Relaxed structures: P-31m Ta2N(0001) on Fd-3m ZrMo2(111)

1 cell of Ta2N(0001) on 1 of ZrMo2(111), with [2-1-10] along [10-1]; the film is strained by +1.6% and +1.6% in the plane and −1.7% along its normal. The learned potential PET-MAD placed the film on the substrate, for up to three pairs of terminations. DFT then relaxed up to 6 Å on each side of the interface, with the rest of the substrate held and the rest of the film rigid, and the same atoms of each slab alone.

The interface (12 Mo, 9 N, 18 Ta and 6 Zr atoms), relaxed in r2SCAN+rVV10:
45
Lattice="5.3648 0 0 -2.6824 4.6461 0 0 0 40.32" pbc="T T F"
Zr 2.689 1.557 7.021
Mo -2.678 4.645 7.495
Zr 0.008 3.098 7.96
Mo 1.349 0.776 9.56
Mo 4.027 0.776 9.564
Mo 2.687 3.094 9.562
Zr 0.002 3.099 11.193
Mo 2.683 1.549 11.72
Zr 0 0 12.273
Mo 2.68 0.001 13.915
Mo -1.343 2.326 13.911
Mo 1.341 2.326 13.904
Zr -0.004 0.013 15.566
Mo -0.002 3.115 16.1
Zr 2.675 1.563 16.664
Mo 0.002 1.552 18.232
Mo -1.363 3.885 18.281
Mo 1.342 3.895 18.277
Ta 2.647 1.563 19.962
Ta 5.265 0.022 20.569
Ta -0.092 3.071 20.59
N 4.101 1.55 21.643
Ta 3.154 0.031 22.806
Ta 3.148 3.071 22.802
Ta 0.484 1.547 22.923
N 1.388 3.127 24.083
N -1.291 4.613 24.082
Ta 2.29 1.547 25.302
Ta -0.415 3.098 25.304
Ta 2.271 4.638 25.305
N 4.071 1.548 26.506
Ta 0.499 1.548 27.699
Ta 3.176 3.105 27.697
Ta 0.49 4.64 27.699
N 1.389 0.002 28.928
N 1.39 3.098 28.926
Ta 2.283 1.547 30.144
Ta -0.396 3.1 30.142
Ta 2.285 4.642 30.143
N 4.074 1.552 31.323
Ta 0.541 1.545 32.517
Ta 3.152 3.143 32.518
Ta 0.475 4.607 32.517
N 1.389 3.094 33.416
N -1.287 4.643 33.418

The strained slab of P-31m Ta2N(0001) alone (9 N and 18 Ta atoms), relaxed in r2SCAN+rVV10:
27
Lattice="5.3648 0 0 -2.6824 4.6461 0 0 0 25.92" pbc="T T F"
Ta 2.21 1.55 6.498
Ta -0.349 3.148 6.47
Ta 2.352 4.565 6.499
N 4.096 1.554 7.597
Ta 3.211 0.021 8.82
Ta 0.509 1.558 8.823
Ta 3.21 3.095 8.822
N 1.417 0.004 10.042
N 1.411 3.107 10.042
Ta 4.988 0.015 11.273
Ta 2.318 1.556 11.272
Ta -0.373 3.104 11.283
N 4.097 1.556 12.477
Ta 3.198 0.002 13.67
Ta 0.525 1.556 13.67
Ta 3.202 3.113 13.668
N 1.415 0.01 14.899
N 1.416 3.106 14.897
Ta 4.994 0.004 16.114
Ta 2.31 1.554 16.115
Ta -0.369 3.108 16.113
N 4.1 1.56 17.294
Ta 0.568 1.553 18.488
Ta 3.179 3.151 18.489
Ta 0.501 4.614 18.488
N 1.421 0.004 19.389
N 1.415 3.102 19.387

The interface (12 Mo, 9 N, 18 Ta and 6 Zr atoms), relaxed in r2SCAN+rVV10:
45
Lattice="5.3648 0 0 -2.6824 4.6461 0 0 0 40.32" pbc="T T F"
Zr 2.689 1.557 6.959
Mo -2.678 4.645 7.433
Zr 0.008 3.098 7.898
Mo 1.349 0.776 9.498
Mo 4.027 0.776 9.502
Mo 2.687 3.094 9.5
Zr 0.002 3.099 11.131
Mo 2.683 1.549 11.658
Zr 0 0 12.211
Mo 0.008 4.644 13.846
Mo 1.35 2.309 13.853
Mo 4.024 2.312 13.856
Zr -2.671 4.638 15.503
Mo 0.025 3.079 16.015
Zr 2.692 1.524 16.614
Mo -1.29 3.962 18.138
Mo -0.137 1.347 18.187
Mo 1.293 3.664 18.233
N 3.231 2.606 19.303
Ta 2.35 1.079 20.247
Ta -0.305 2.632 20.578
Ta 2.412 4.165 20.589
N 0.716 1.093 21.716
Ta 4.299 1.083 22.927
Ta 1.633 2.608 22.887
Ta -1.051 4.184 22.867
N 3.407 2.644 24.126
N 0.721 4.164 24.124
Ta 2.522 1.081 25.354
Ta -0.166 2.637 25.353
Ta 2.517 4.178 25.354
N 0.73 1.083 26.548
Ta 4.3 1.086 27.739
Ta 1.627 2.635 27.742
Ta -1.056 4.173 27.742
N 3.41 2.632 28.968
N 0.73 4.183 28.965
Ta 2.528 1.081 30.196
Ta -0.166 2.644 30.192
Ta 2.514 4.173 30.195
N 0.728 1.087 31.356
Ta 4.248 1.057 32.516
Ta 1.622 2.691 32.52
Ta -1.011 4.151 32.522
N 0.729 4.181 33.468

The strained slab of P-31m Ta2N(0001) alone (9 N and 18 Ta atoms), relaxed in r2SCAN+rVV10:
27
Lattice="5.3648 0 0 -2.6824 4.6461 0 0 0 26.88" pbc="T T F"
N 3.478 2.608 6.481
Ta 2.618 1.101 7.44
Ta -0.158 2.618 7.436
Ta 2.597 4.098 7.434
N 0.791 1.057 8.64
Ta 4.361 1.062 9.77
Ta 1.689 2.605 9.775
Ta -1.003 4.148 9.772
N 3.473 2.605 11.005
N 0.79 4.155 11.017
Ta 2.582 1.054 12.247
Ta -0.106 2.61 12.246
Ta 2.577 4.151 12.247
N 0.79 1.056 13.441
Ta 4.36 1.059 14.633
Ta 1.687 2.608 14.635
Ta -0.996 4.146 14.635
N 3.47 2.605 15.861
N 0.79 4.156 15.858
Ta 2.588 1.054 17.089
Ta -0.106 2.617 17.085
Ta 2.574 4.146 17.088
N 0.788 1.06 18.249
Ta 4.308 1.03 19.409
Ta 1.682 2.664 19.413
Ta -0.952 4.124 19.415
N 0.789 4.154 20.361
